Relaxed point defects in GeCdIn3N5 (C2221)

Each is one defect in a periodic cell, named by the atoms that it adds and removes. Nearby atoms may have rearranged, and its site needn't be the most stable one. Unless it was free, the lattice is the bulk crystal's, which may come from another functional.

N in place of one In atom (Cd8Ge8In23N41, charge +3, atomic moments summing to 0.7 μB), loosely relaxed in r2SCAN:
80
Lattice="10.1125 0 0 5.0563 0 9.7189 2.5281 -11.841 0" pbc="T T T"
N 3.473 -11.832 0.004
N 6.039 -0.015 0.004
N 6.286 -4.673 0.071
N 6.474 -9.705 0.181
N 11.498 -9.645 0.203
N 1.539 -4.885 0.481
In 10.12 -8.362 1.143
In 4.974 -3.38 1.144
Ge 7.621 -10.764 1.219
Ge 12.614 -10.777 1.226
In 5.09 -8.473 1.217
In 7.544 -5.982 1.219
Cd 7.553 -1.107 1.231
Cd 2.524 -1.015 1.228
In 10.063 -3.324 1.293
N 2.157 -5.514 1.56
N 11.689 -6.596 2.145
N 3.274 -4.907 2.118
N 3.642 -9.665 2.242
N 8.761 -9.626 2.246
N 6.638 -11.821 2.444
N 8.808 -4.668 2.371
N 9.115 -0.022 2.425
N 6.26 -7.184 2.47
N 6.101 -2.261 2.584
N 11.244 -2.155 2.621
In 7.574 -8.479 3.635
In 12.726 -8.42 3.619
In 4.952 -5.929 3.583
In 7.531 -3.448 3.644
Ge 5.038 -1.107 3.637
Cd 5.052 -10.777 3.661
Cd 10.1 -10.781 3.662
In 10.086 -5.763 3.679
In 12.554 -3.401 3.711
Ge 10.079 -1.069 3.657
N 8.912 -7.18 4.747
N 3.912 -2.235 4.666
N 8.943 -2.195 4.66
N 13.901 -7.159 4.845
N 6.251 -4.712 4.834
N 6.018 -0.064 4.863
N 11.072 -0.014 4.857
N 6.453 -9.667 5.049
N 11.523 -9.615 4.98
N 11.402 -4.674 4.968
Ge 12.644 -10.745 6.046
In 7.556 -5.988 6.016
Ge 7.586 -10.796 6.058
In 5.059 -8.408 6.086
In 10.123 -8.409 6.063
In 5.053 -3.417 6.1
In 10.07 -3.344 6.098
Cd 7.566 -1.109 6.117
Cd 12.631 -1.081 6.085
In 12.662 -5.976 6.154
N 8.738 -9.702 7.064
N 13.783 -9.673 7.099
N 8.775 -4.683 7.224
N 11.675 -11.833 7.261
N 6.32 -7.171 7.348
N 13.938 -4.696 7.345
N 4.103 -0.04 7.29
N 11.349 -7.196 7.353
N 11.241 -2.193 7.489
N 6.196 -2.273 7.552
Cd 10.113 -10.789 8.497
Cd 15.175 -10.795 8.496
In 7.571 -8.54 8.45
In 12.635 -8.498 8.501
In 10.113 -5.841 8.464
In 12.629 -3.448 8.533
Ge 5.062 -1.105 8.525
Ge 10.114 -1.057 8.492
In 15.225 -5.927 8.59
In 7.624 -3.488 8.573
N 9.059 -7.389 9.461
N 8.942 -2.134 9.526
N 14.046 -2.214 9.558
N 13.896 -7.166 9.684

N in place of one In atom (Cd8Ge8In23N41, charge +1, atomic moments summing to 0.7 μB), loosely relaxed in r2SCAN:
80
Lattice="10.1125 0 0 5.0563 0 9.7189 2.5281 -11.841 0" pbc="T T T"
N 0.951 -0.007 0.004
N 6.04 -0.01 0.003
N 6.286 -4.698 0.05
N 6.478 -9.686 0.191
N 11.505 -9.659 0.184
N 1.507 -4.873 0.5
In 5.029 -8.406 1.142
In 4.943 -3.449 1.148
Ge 12.615 -10.778 1.219
Ge 7.631 -10.743 1.217
In 10.192 -8.316 1.158
In 7.553 -5.985 1.218
Cd 7.545 -1.124 1.229
Cd 2.533 -1.026 1.232
In 10.087 -3.353 1.297
N 2.197 -5.573 1.518
N 3.653 -9.68 2.232
N 8.789 -9.605 2.231
N 11.64 -6.626 2.198
N 3.262 -4.886 2.163
N 6.649 -11.812 2.439
N 8.788 -4.66 2.386
N 9.107 -0.026 2.421
N 6.269 -7.198 2.459
N 6.082 -2.278 2.572
N 11.239 -2.14 2.633
In 12.709 -8.371 3.549
In 4.935 -5.928 3.529
Cd 5.048 -10.764 3.643
In 7.58 -8.473 3.622
In 7.524 -3.45 3.644
Ge 5.033 -1.114 3.632
Cd 10.104 -10.769 3.659
In 10.121 -5.773 3.655
In 12.551 -3.43 3.687
Ge 10.073 -1.068 3.66
N 8.916 -7.175 4.741
N 3.903 -2.234 4.662
N 8.938 -2.195 4.67
N 13.91 -7.164 4.82
N 6.234 -4.721 4.821
N 6.024 -0.069 4.856
N 11.066 -0.007 4.858
N 6.459 -9.676 5.038
N 11.536 -9.594 4.962
N 11.395 -4.658 4.995
Ge 12.642 -10.729 6.039
In 7.555 -5.993 6.005
Ge 7.595 -10.793 6.06
In 5.065 -8.404 6.072
In 10.129 -8.397 6.066
In 12.675 -5.976 6.14
In 5.048 -3.421 6.093
In 10.065 -3.362 6.118
Cd 7.566 -1.114 6.132
Cd 12.626 -1.085 6.078
N 8.738 -9.697 7.062
N 13.789 -9.672 7.095
N 8.777 -4.701 7.226
N 11.675 -11.822 7.266
N 6.321 -7.183 7.329
N 11.384 -7.191 7.332
N 13.953 -4.703 7.348
N 4.113 -0.053 7.284
N 11.244 -2.187 7.497
N 6.204 -2.293 7.559
Cd 10.11 -10.761 8.509
Cd 15.19 -10.784 8.495
In 7.646 -8.461 8.506
In 12.647 -8.482 8.507
In 10.06 -5.947 8.508
In 12.624 -3.47 8.535
Ge 5.064 -1.121 8.527
Ge 10.111 -1.059 8.499
In 15.269 -5.924 8.601
In 7.617 -3.544 8.601
N 8.942 -2.153 9.526
N 8.883 -7.228 9.639
N 14.045 -2.225 9.561
N 13.923 -7.163 9.687

N in place of one In atom (Cd8Ge8In23N41, charge -1, atomic moments summing to 0.7 μB), loosely relaxed in r2SCAN:
80
Lattice="10.1125 0 0 5.0563 0 9.7189 2.5281 -11.841 0" pbc="T T T"
N 8.878 -7.216 0.027
N 0.95 -0.007 0.041
N 6.015 -0.024 0.017
N 6.374 -4.668 0.067
N 1.191 -4.624 0.081
N 6.443 -9.697 0.246
N 11.463 -9.672 0.25
N 12.05 -6.635 1.046
N 1.779 -5.453 1.052
Ge 7.58 -10.792 1.247
In 5.013 -8.377 1.233
In 5.079 -3.382 1.244
Cd 2.525 -1.089 1.238
Ge 12.618 -10.766 1.254
In 7.57 -6 1.254
In 10.022 -3.299 1.315
Cd 7.569 -1.055 1.251
In 10.152 -8.377 1.351
N 8.713 -9.707 2.287
N 3.604 -9.638 2.287
N 8.856 -4.728 2.432
N 3.864 -4.575 2.423
N 6.306 -7.208 2.514
N 4.08 -0.029 2.461
N 9.138 -0.012 2.468
N 6.231 -2.167 2.657
N 11.241 -2.171 2.66
Cd 5.018 -10.767 3.642
In 12.492 -8.407 3.6
In 10.136 -6.026 3.648
In 5.011 -5.865 3.59
In 12.655 -3.497 3.605
Cd 10.1 -10.783 3.7
In 7.566 -8.506 3.678
In 7.575 -3.484 3.693
Ge 5.048 -1.111 3.676
Ge 10.102 -1.08 3.687
N 13.886 -7.208 4.749
N 3.893 -2.181 4.713
N 8.964 -2.19 4.702
N 8.837 -7.225 4.876
N 6.332 -4.703 4.944
N 11.38 -4.724 4.871
N 6.003 -0.037 4.897
N 11.064 -0.004 4.893
N 6.415 -9.712 5.062
N 11.479 -9.679 5.093
In 5.008 -8.43 6.039
In 12.66 -5.995 6.046
Ge 7.564 -10.793 6.098
Ge 12.624 -10.766 6.102
In 7.567 -6.003 6.109
In 5.058 -3.384 6.074
In 10.112 -3.415 6.058
Cd 7.571 -1.084 6.114
Cd 12.628 -1.079 6.095
In 10.102 -8.416 6.162
N 8.684 -9.71 7.122
N 13.765 -9.678 7.135
N 13.883 -4.675 7.242
N 6.252 -7.22 7.326
N 11.434 -7.172 7.329
N 8.835 -4.686 7.258
N 4.075 -0.023 7.331
N 9.134 -0.009 7.321
N 6.186 -2.215 7.535
N 11.233 -2.206 7.477
Cd 15.159 -10.758 8.541
Cd 10.095 -10.742 8.545
In 7.555 -8.47 8.544
In 15.106 -5.951 8.481
In 10.143 -5.888 8.524
In 12.639 -3.454 8.51
In 7.639 -3.446 8.515
Ge 5.05 -1.087 8.542
Ge 10.11 -1.093 8.515
In 12.62 -8.498 8.556
N 9.07 -7.384 9.441
N 8.985 -2.179 9.56
N 14.007 -2.179 9.557

Cd in place of one N atom (Cd9Ge8In24N39, charge +1), loosely relaxed in r2SCAN:
80
Lattice="10.1125 0 0 5.0563 0 9.7189 2.5281 -11.841 0" pbc="T T T"
N 3.485 -11.828 0.021
N 8.817 -7.147 0.011
N 1.279 -4.687 0.046
N 6.311 -4.65 0.042
N 6.513 -9.751 0.11
N 11.475 -9.669 0.161
In 4.878 -8.687 0.802
Ge 7.614 -10.824 1.21
Ge 12.579 -10.782 1.197
In 10.108 -8.389 1.201
In 2.517 -5.99 1.206
In 10.102 -3.419 1.224
In 5.055 -3.314 1.163
Cd 2.531 -1.07 1.209
Cd 7.58 -1.107 1.213
In 7.476 -5.963 1.287
N 8.807 -9.763 2.211
N 3.632 -9.688 2.21
N 3.637 -4.512 2.301
N 8.816 -4.695 2.403
N 4.108 -0.016 2.436
N 9.125 -0.012 2.421
N 11.354 -7.18 2.474
N 6.185 -2.195 2.626
N 11.208 -2.131 2.574
Cd 5.655 -7.595 3.112
Cd 5.08 -10.75 3.622
In 12.628 -8.458 3.617
In 7.627 -3.41 3.638
Ge 10.113 -1.055 3.638
Cd 10.17 -10.846 3.697
In 10.099 -5.89 3.651
In 12.514 -3.345 3.662
Ge 5.058 -1.102 3.655
In 7.88 -8.823 3.846
In 4.812 -5.196 3.869
N 14.029 -7.097 4.692
N 3.921 -2.206 4.679
N 9.005 -2.16 4.671
N 13.629 -11.816 4.827
N 8.891 -7.226 4.85
N 11.38 -4.679 4.906
N 6.03 -0.038 4.884
N 11.532 -9.647 5.04
N 6.396 -4.522 5.033
N 6.466 -9.782 5.152
Ge 12.674 -10.753 6.053
In 5.082 -8.404 6.062
In 10.158 -8.427 6.142
In 7.576 -5.988 6.081
In 12.634 -5.958 6.077
In 10.104 -3.38 6.081
Cd 7.617 -1.112 6.079
Cd 12.625 -1.069 6.07
Ge 7.603 -10.872 6.169
In 5.048 -3.253 6.214
N 8.744 -9.71 7.131
N 13.799 -9.645 7.076
N 8.825 -4.678 7.227
N 13.884 -4.66 7.231
N 9.195 -0.008 7.246
N 6.261 -7.159 7.332
N 4.083 -0.082 7.345
N 11.393 -7.176 7.35
N 11.258 -2.19 7.459
N 6.245 -2.132 7.55
Cd 10.127 -10.907 8.439
In 7.508 -8.501 8.434
Cd 15.154 -10.79 8.487
In 12.696 -8.458 8.501
In 15.131 -5.86 8.53
In 10.125 -5.847 8.484
In 7.6 -3.469 8.525
In 12.632 -3.45 8.509
Ge 10.13 -1.088 8.474
Ge 5.056 -1.108 8.578
N 8.964 -2.141 9.5
N 8.82 -7.178 9.583
N 14.031 -2.219 9.56
N 11.094 -0.036 9.704

Cd in place of one N atom (Cd9Ge8In24N39, charge +3), loosely relaxed in r2SCAN:
80
Lattice="10.1125 0 0 5.0563 0 9.7189 2.5281 -11.841 0" pbc="T T T"
N 3.813 -7.263 0.02
N 6.319 -4.673 0.035
N 1.302 -4.646 0.02
N 11.449 -9.686 0.092
N 6.404 -9.669 0.238
Ge 12.336 -11.106 0.785
Ge 7.592 -10.758 1.197
In 10.093 -8.403 1.204
In 7.565 -5.986 1.184
In 2.541 -5.944 1.165
In 5.033 -3.378 1.177
In 10.117 -3.382 1.156
Cd 2.545 -1.095 1.189
Cd 7.484 -1.125 1.155
In 5.008 -8.465 1.358
N 8.719 -9.669 2.233
N 8.801 -4.631 2.312
N 11.718 -11.819 2.401
N 11.281 -7.076 2.419
N 3.78 -4.671 2.361
N 4.152 -0.076 2.379
N 6.299 -7.172 2.491
N 6.22 -2.21 2.589
N 11.27 -2.201 2.569
Cd 13.267 -10.147 3.021
Cd 10.07 -10.749 3.631
In 7.614 -8.423 3.633
In 5.109 -5.805 3.626
In 10.029 -5.764 3.627
In 12.652 -3.47 3.624
In 7.607 -3.446 3.629
Ge 10.147 -1.177 3.619
Ge 5.112 -1.136 3.632
Cd 5.484 -10.981 3.9
In 12.431 -7.822 3.967
N 3.925 -2.186 4.644
N 13.612 -11.769 4.744
N 9.003 -2.182 4.664
N 8.893 -7.153 4.796
N 6.033 -0.008 4.84
N 11.569 -9.612 4.924
N 6.391 -4.656 4.903
N 11.4 -4.669 4.902
N 13.997 -6.958 4.975
N 6.541 -9.579 5.13
In 5.062 -3.417 6.031
Cd 7.608 -1.068 6.047
Ge 7.649 -10.762 6.092
Ge 12.653 -10.718 6.052
In 10.099 -8.378 6.071
In 5.077 -8.343 6.106
In 7.6 -5.972 6.083
In 10.111 -3.403 6.095
Cd 12.644 -1.139 6.063
In 12.616 -5.837 6.247
N 8.784 -9.684 7.113
N 13.756 -9.613 7.061
N 11.693 -11.812 7.226
N 4.104 -0.014 7.24
N 11.348 -7.192 7.345
N 8.858 -4.701 7.259
N 13.914 -4.586 7.317
N 6.332 -7.157 7.367
N 6.226 -2.229 7.386
N 11.252 -2.151 7.447
Cd 15.11 -10.804 8.357
Ge 5.059 -1.184 8.359
Cd 10.163 -10.751 8.498
In 7.622 -8.46 8.471
In 12.612 -8.469 8.533
In 15.178 -5.862 8.519
In 7.606 -3.45 8.47
In 12.611 -3.414 8.539
Ge 10.104 -1.058 8.463
In 10.093 -5.923 8.551
N 8.978 -2.153 9.486
N 14.028 -2.128 9.518
N 6.049 -0.112 9.579
N 13.596 -11.803 9.668
N 13.924 -7.188 9.658

Cd in place of one N atom (Cd9Ge8In24N39, charge -1), loosely relaxed in r2SCAN:
80
Lattice="10.1125 0 0 5.0563 0 9.7189 2.5281 -11.841 0" pbc="T T T"
N 1.26 -4.644 0.004
N 6.351 -4.615 0.004
N 0.97 -0.037 0.006
N 11.5 -9.699 0.148
N 6.451 -9.633 0.248
In 4.719 -8.509 0.973
In 7.817 -5.827 1.049
Ge 12.58 -10.834 1.188
In 10.137 -8.421 1.212
In 2.479 -5.96 1.176
In 5.055 -3.361 1.197
In 10.167 -3.32 1.202
Cd 2.561 -1.068 1.219
Cd 7.54 -1.081 1.194
Ge 7.607 -10.768 1.25
N 3.58 -9.759 2.236
N 8.889 -9.828 2.227
N 3.576 -4.482 2.293
N 8.934 -4.597 2.394
N 9.112 -0.06 2.407
N 4.106 -0.001 2.445
N 11.368 -7.181 2.463
Cd 6.289 -7.258 2.614
N 6.181 -2.184 2.615
N 11.249 -2.1 2.612
Cd 5.083 -10.716 3.625
In 12.641 -8.461 3.634
In 7.586 -3.451 3.615
Ge 5.063 -1.087 3.649
Ge 10.099 -1.064 3.645
Cd 10.194 -10.86 3.721
In 10.142 -5.883 3.658
In 4.649 -5.6 3.747
In 12.546 -3.344 3.693
In 7.942 -8.718 3.856
N 3.922 -2.167 4.681
N 8.966 -2.17 4.664
N 13.606 -11.819 4.839
N 13.807 -7.144 4.885
N 6.301 -4.676 4.864
N 11.392 -4.648 4.94
N 6.034 -0.044 4.881
N 9.068 -7.205 4.951
N 6.485 -9.769 5.124
N 11.527 -9.665 5.061
In 5.055 -8.405 5.977
In 7.607 -6.005 5.994
Ge 7.603 -10.856 6.139
Ge 12.665 -10.756 6.074
In 10.091 -3.361 6.075
In 5.066 -3.342 6.082
Cd 7.61 -1.09 6.093
Cd 12.635 -1.04 6.053
In 10.213 -8.443 6.218
In 12.566 -5.959 6.176
N 8.748 -9.732 7.13
N 13.798 -9.657 7.09
N 6.285 -7.175 7.216
N 8.806 -4.664 7.2
N 13.884 -4.629 7.222
N 11.678 -11.818 7.286
N 4.088 -0.064 7.328
N 11.238 -2.138 7.442
N 11.382 -7.183 7.477
N 6.213 -2.181 7.478
In 7.474 -8.514 8.377
In 15.227 -5.845 8.402
Cd 10.133 -10.81 8.538
Cd 15.154 -10.789 8.486
In 10.083 -5.84 8.517
In 7.6 -3.45 8.495
In 12.64 -3.387 8.461
Ge 5.066 -1.116 8.521
Ge 10.106 -1.068 8.487
In 12.701 -8.48 8.552
N 8.687 -7.144 9.494
N 8.976 -2.162 9.508
N 14.025 -2.177 9.542
N 14.057 -7.185 9.589
N 13.575 -11.831 9.7

Cd in place of one N atom (Cd9Ge8In24N39, charge +2, atomic moments summing to 0.6 μB), loosely relaxed in r2SCAN:
80
Lattice="10.1125 0 0 5.0563 0 9.7189 2.5281 -11.841 0" pbc="T T T"
N 3.484 -11.823 0.019
N 1.28 -4.683 0.048
N 6.502 -9.751 0.113
N 6.315 -4.665 0.057
N 11.483 -9.67 0.166
In 4.87 -8.689 0.804
Ge 7.606 -10.827 1.207
Ge 12.586 -10.782 1.204
In 10.117 -8.395 1.199
In 2.517 -5.989 1.208
In 10.102 -3.409 1.214
In 5.053 -3.317 1.169
Cd 2.528 -1.071 1.2
Cd 7.58 -1.107 1.21
In 7.534 -5.961 1.254
N 8.8 -9.759 2.202
N 3.637 -9.683 2.224
N 3.648 -4.528 2.312
N 8.819 -4.688 2.408
N 4.102 -0.02 2.433
N 9.127 -0.015 2.421
N 11.352 -7.179 2.476
N 6.185 -2.198 2.625
N 11.204 -2.133 2.569
Cd 5.654 -7.571 3.118
Cd 5.073 -10.773 3.622
In 12.616 -8.462 3.622
In 7.621 -3.408 3.644
Ge 5.055 -1.104 3.649
Ge 10.11 -1.06 3.638
Cd 10.172 -10.851 3.691
In 10.105 -5.884 3.651
In 12.511 -3.339 3.656
In 7.921 -8.81 3.843
In 4.777 -5.186 3.915
N 14.035 -7.114 4.692
N 3.923 -2.213 4.678
N 9.003 -2.165 4.673
N 13.626 -11.827 4.832
N 8.894 -7.213 4.853
N 11.387 -4.68 4.904
N 6.021 -0.029 4.873
N 11.528 -9.65 5.045
N 6.39 -4.53 5.034
N 6.46 -9.742 5.11
Ge 7.593 -10.854 6.143
Ge 12.672 -10.76 6.055
In 5.074 -8.406 6.088
In 10.158 -8.426 6.146
In 7.58 -5.986 6.088
In 12.627 -5.964 6.087
In 10.103 -3.381 6.082
Cd 7.611 -1.103 6.072
Cd 12.623 -1.076 6.074
In 5.05 -3.243 6.222
N 8.73 -9.703 7.117
N 13.797 -9.657 7.082
N 8.827 -4.678 7.233
N 13.888 -4.665 7.229
N 9.192 -0.014 7.248
N 6.268 -7.161 7.334
N 4.079 -0.063 7.327
N 11.392 -7.179 7.359
N 11.257 -2.2 7.464
N 6.245 -2.122 7.549
Cd 10.12 -10.906 8.428
In 7.513 -8.501 8.439
Cd 15.155 -10.796 8.498
In 12.691 -8.472 8.502
In 15.144 -5.859 8.526
In 10.12 -5.85 8.489
In 7.599 -3.463 8.523
In 12.632 -3.454 8.51
Ge 10.128 -1.093 8.476
Ge 5.053 -1.091 8.567
N 14.03 -2.211 9.548
N 8.967 -2.15 9.504
N 8.819 -7.178 9.592
N 13.89 -7.163 9.713
N 11.09 -0.038 9.705

Cd in place of one Ge atom (Cd9Ge7In24N40, charge -2), relaxed in r2SCAN:
80
Lattice="10.1125 0 0 5.0563 0 9.7189 2.5281 -11.841 0" pbc="T T T"
N 1.288 -4.658 0.056
N 6.333 -4.647 0.052
N 6.463 -9.654 0.183
Ge 7.589 -10.758 1.214
Cd 12.631 -10.757 1.21
In 5.091 -8.374 1.242
In 10.077 -8.354 1.185
In 2.52 -5.999 1.207
In 7.596 -5.928 1.219
In 5.041 -3.373 1.218
In 10.129 -3.328 1.209
Cd 2.525 -1.071 1.237
Cd 7.591 -1.08 1.187
N 8.716 -9.653 2.243
N 3.762 -4.681 2.372
N 8.845 -4.624 2.373
N 4.102 -0.002 2.431
N 3.838 -9.484 2.454
N 11.337 -7.158 2.488
N 6.356 -7.129 2.485
N 6.17 -2.196 2.616
N 8.975 -0.199 2.609
N 11.246 -2.19 2.655
In 7.583 -8.468 3.648
In 5.055 -5.88 3.633
In 10.107 -5.842 3.639
In 12.633 -3.461 3.643
In 7.592 -3.416 3.643
Ge 5.057 -1.084 3.644
Cd 5.068 -10.777 3.685
Cd 10.1 -10.769 3.662
In 12.651 -8.425 3.673
Ge 10.064 -1.141 3.71
N 3.904 -2.184 4.653
N 8.877 -7.167 4.8
N 8.985 -2.274 4.771
N 13.93 -7.125 4.856
N 6.345 -4.673 4.863
N 11.403 -4.68 4.926
N 6.008 -0.013 4.873
N 11.066 -0.031 4.874
N 11.497 -9.647 5.05
N 6.47 -9.655 5.075
In 7.594 -5.95 6.042
In 5.034 -3.421 6.015
Ge 7.593 -10.765 6.09
Ge 12.636 -10.762 6.054
In 5.061 -8.387 6.076
In 10.111 -8.39 6.074
In 12.635 -5.978 6.103
In 10.136 -3.415 6.129
Cd 7.587 -1.089 6.076
Cd 12.644 -1.076 6.069
N 8.727 -9.65 7.097
N 13.764 -9.66 7.071
N 13.869 -4.655 7.238
N 6.297 -7.106 7.286
N 8.836 -4.697 7.262
N 4.11 -0.036 7.269
N 9.162 -0.006 7.272
N 11.351 -7.18 7.353
N 6.192 -2.286 7.374
N 11.265 -2.175 7.485
Ge 5.12 -1.142 8.433
Cd 10.13 -10.763 8.486
Cd 15.161 -10.787 8.462
In 12.657 -8.471 8.5
In 7.566 -8.423 8.463
In 10.117 -5.876 8.528
In 15.171 -5.845 8.495
In 7.584 -3.442 8.493
In 12.649 -3.433 8.514
Ge 10.109 -1.083 8.499
N 8.989 -2.199 9.517
N 14.057 -2.186 9.496
N 6.195 -0.19 9.537
N 13.878 -7.111 9.645
N 16.374 -9.472 9.688
N 8.876 -7.179 9.671
N 11.068 -0.009 9.715

Cd in place of one Ge atom (Cd9Ge7In24N40, charge -1, atomic moments summing to 0.8 μB), loosely relaxed in r2SCAN:
80
Lattice="10.1125 0 0 5.0563 0 9.7189 2.5281 -11.841 0" pbc="T T T"
N 1.286 -4.659 0.055
N 6.334 -4.65 0.056
N 6.453 -9.66 0.185
Ge 7.588 -10.757 1.214
Cd 12.634 -10.762 1.214
In 5.084 -8.372 1.235
In 10.086 -8.356 1.196
In 2.523 -5.989 1.209
In 7.595 -5.94 1.218
In 5.043 -3.37 1.218
In 10.125 -3.341 1.209
Cd 2.524 -1.072 1.237
Cd 7.59 -1.079 1.191
N 8.725 -9.66 2.24
N 3.766 -4.675 2.371
N 8.841 -4.633 2.373
N 4.095 0.001 2.429
N 3.809 -9.48 2.457
N 11.342 -7.158 2.486
N 6.347 -7.142 2.485
N 6.178 -2.183 2.615
N 11.246 -2.188 2.646
N 8.995 -0.193 2.611
In 7.591 -8.468 3.646
In 5.056 -5.875 3.632
In 10.108 -5.843 3.641
In 12.636 -3.461 3.642
In 7.591 -3.421 3.641
Ge 5.055 -1.079 3.643
Cd 5.064 -10.782 3.689
Cd 10.102 -10.77 3.668
In 12.636 -8.405 3.696
Ge 10.075 -1.153 3.72
N 3.906 -2.181 4.652
N 8.878 -7.169 4.8
N 8.984 -2.274 4.769
N 13.933 -7.122 4.856
N 6.346 -4.673 4.865
N 11.404 -4.678 4.922
N 6.01 -0.012 4.872
N 11.068 -0.029 4.875
N 6.463 -9.654 5.066
N 11.499 -9.652 5.054
In 7.597 -5.95 6.042
In 5.034 -3.422 6.015
Ge 7.59 -10.764 6.081
Ge 12.639 -10.762 6.061
In 5.06 -8.384 6.074
In 10.113 -8.387 6.074
In 12.634 -5.972 6.104
In 10.136 -3.419 6.129
Cd 7.587 -1.091 6.074
Cd 12.643 -1.086 6.07
N 8.726 -9.654 7.09
N 13.77 -9.659 7.078
N 13.87 -4.653 7.241
N 6.294 -7.108 7.287
N 8.835 -4.697 7.264
N 4.108 -0.032 7.269
N 9.16 -0.004 7.272
N 11.353 -7.18 7.352
N 6.194 -2.284 7.377
N 11.259 -2.174 7.49
In 7.585 -8.403 8.442
Ge 5.103 -1.157 8.42
Cd 10.129 -10.761 8.475
Cd 15.162 -10.791 8.458
In 12.647 -8.474 8.501
In 10.119 -5.875 8.526
In 15.169 -5.843 8.495
In 7.585 -3.449 8.494
In 12.644 -3.436 8.515
Ge 10.11 -1.076 8.501
N 8.977 -2.183 9.522
N 14.051 -2.183 9.503
N 6.175 -0.184 9.528
N 13.891 -7.13 9.646
N 16.409 -9.475 9.685
N 8.875 -7.177 9.673
N 11.073 -0.005 9.717

Cd in place of one In atom (Cd9Ge8In23N40, charge -1), relaxed in r2SCAN:
80
Lattice="10.1125 0 0 5.0563 0 9.7189 2.5281 -11.841 0" pbc="T T T"
N 1.276 -4.66 0.043
N 6.441 -9.662 0.186
N 11.502 -9.668 0.186
Ge 7.58 -10.762 1.211
Ge 12.641 -10.765 1.211
In 5.055 -8.388 1.212
In 10.11 -8.405 1.214
In 2.522 -5.971 1.219
In 7.588 -5.976 1.2
Cd 5.054 -3.358 1.21
In 10.109 -3.363 1.211
Cd 2.546 -1.081 1.216
Cd 7.562 -1.078 1.209
N 3.666 -9.664 2.237
N 8.72 -9.671 2.241
N 6.623 -11.827 2.437
N 3.723 -4.716 2.426
N 8.831 -4.664 2.378
N 9.152 -0.001 2.423
N 6.306 -7.178 2.481
N 11.34 -7.184 2.48
N 11.251 -2.172 2.616
N 6.243 -2.114 2.672
Cd 5.059 -10.766 3.64
Cd 10.111 -10.784 3.638
In 7.583 -8.473 3.639
In 12.641 -8.463 3.635
In 5.05 -5.859 3.634
In 10.111 -5.858 3.647
In 7.581 -3.429 3.639
In 12.647 -3.446 3.642
Ge 5.072 -1.066 3.649
Ge 10.115 -1.076 3.642
N 3.914 -2.157 4.67
N 8.986 -2.17 4.679
N 13.607 -11.831 4.85
N 8.865 -7.181 4.804
N 13.925 -7.186 4.811
N 8.544 -11.816 4.878
N 6.343 -4.668 4.905
N 11.387 -4.662 4.922
N 6.444 -9.657 5.049
N 11.5 -9.661 5.029
Ge 7.58 -10.749 6.083
Ge 12.642 -10.749 6.058
In 5.057 -8.392 6.076
In 10.11 -8.403 6.069
In 7.586 -5.974 6.069
In 12.639 -5.978 6.07
In 5.054 -3.366 6.055
In 10.111 -3.365 6.083
Cd 7.582 -1.064 6.071
Cd 12.639 -1.064 6.072
N 8.72 -9.66 7.111
N 13.78 -9.664 7.096
N 8.824 -4.667 7.235
N 13.891 -4.663 7.22
N 6.614 -11.829 7.293
N 11.674 -11.814 7.264
N 6.303 -7.173 7.34
N 11.355 -7.19 7.327
N 6.176 -2.171 7.461
N 11.248 -2.157 7.471
Cd 10.112 -10.78 8.507
Cd 15.162 -10.77 8.507
In 7.582 -8.466 8.509
In 12.637 -8.473 8.499
In 10.118 -5.86 8.505
In 15.165 -5.858 8.498
In 7.583 -3.428 8.499
In 12.631 -3.445 8.498
Ge 5.051 -1.076 8.5
Ge 10.091 -1.066 8.491
N 14.023 -2.169 9.525
N 8.918 -2.113 9.468
N 13.593 -11.828 9.706
N 8.862 -7.176 9.663
N 13.936 -7.192 9.656
N 11.443 -4.718 9.714
N 6.016 -0.002 9.718

Ge in place of one N atom (Cd8Ge9In24N39, charge +1), loosely relaxed in r2SCAN:
80
Lattice="10.1125 0 0 5.0563 0 9.7189 2.5281 -11.841 0" pbc="T T T"
N 1.296 -4.659 0.042
N 6.321 -4.727 0.05
N 6.017 -0.002 0.002
N 6.536 -9.567 0.222
N 11.424 -9.579 0.231
Ge 7.638 -10.723 1.223
In 5.042 -8.395 1.232
In 2.515 -5.981 1.216
In 7.574 -5.989 1.23
In 5.104 -3.433 1.229
In 10.086 -3.406 1.178
Cd 7.606 -1.064 1.195
In 10.065 -8.306 1.255
Cd 2.865 -1.23 1.346
Ge 12.506 -10.554 1.42
N 8.746 -9.638 2.27
N 3.619 -9.515 2.388
N 3.759 -4.672 2.371
N 8.82 -4.664 2.376
N 6.699 -11.762 2.491
N 11.579 -11.778 2.501
N 6.299 -7.192 2.49
N 11.338 -7.127 2.516
N 11.223 -2.087 2.505
N 6.206 -2.166 2.603
Cd 5.067 -10.723 3.636
In 5.036 -5.895 3.625
In 7.591 -3.433 3.635
In 12.597 -3.443 3.589
Ge 10.085 -1.03 3.626
Cd 10.058 -10.725 3.734
In 7.572 -8.474 3.659
In 10.075 -5.85 3.67
Ge 5.093 -1.078 3.661
In 12.585 -8.368 3.758
N 3.895 -2.186 4.6
N 8.998 -2.172 4.642
N 13.615 -11.813 4.806
N 8.864 -7.205 4.832
N 6.358 -4.711 4.839
N 13.932 -7.14 4.868
N 11.381 -4.634 4.889
N 6.026 -0.031 4.915
N 6.471 -9.661 5.085
N 11.485 -9.655 5.109
In 5.001 -3.481 5.94
Cd 12.586 -1.124 5.984
Ge 7.552 -10.813 6.095
Ge 12.681 -10.757 6.053
In 5.065 -8.392 6.089
In 10.068 -8.412 6.125
In 7.574 -5.979 6.062
In 12.599 -5.961 6.072
In 10.094 -3.367 6.067
Cd 7.591 -1.11 6.097
N 13.796 -9.672 7.113
N 8.696 -9.762 7.216
N 8.825 -4.677 7.214
N 13.867 -4.687 7.211
N 3.989 -0.07 7.219
N 9.229 -0.068 7.225
N 6.308 -7.169 7.344
N 11.334 -7.176 7.343
N 6.143 -2.341 7.323
N 11.27 -2.202 7.451
Ge 4.919 -1.3 8.293
Cd 10.449 -10.61 8.375
Cd 15.189 -10.779 8.524
In 7.55 -8.449 8.539
In 12.701 -8.397 8.485
In 10.074 -5.881 8.503
In 15.179 -5.833 8.481
In 7.576 -3.456 8.471
In 12.584 -3.529 8.477
Ge 10.163 -1.111 8.493
N 9.055 -2.268 9.483
N 13.956 -2.268 9.494
N 8.854 -7.189 9.681
N 13.935 -7.113 9.661
Ge 6.211 -0.007 9.715
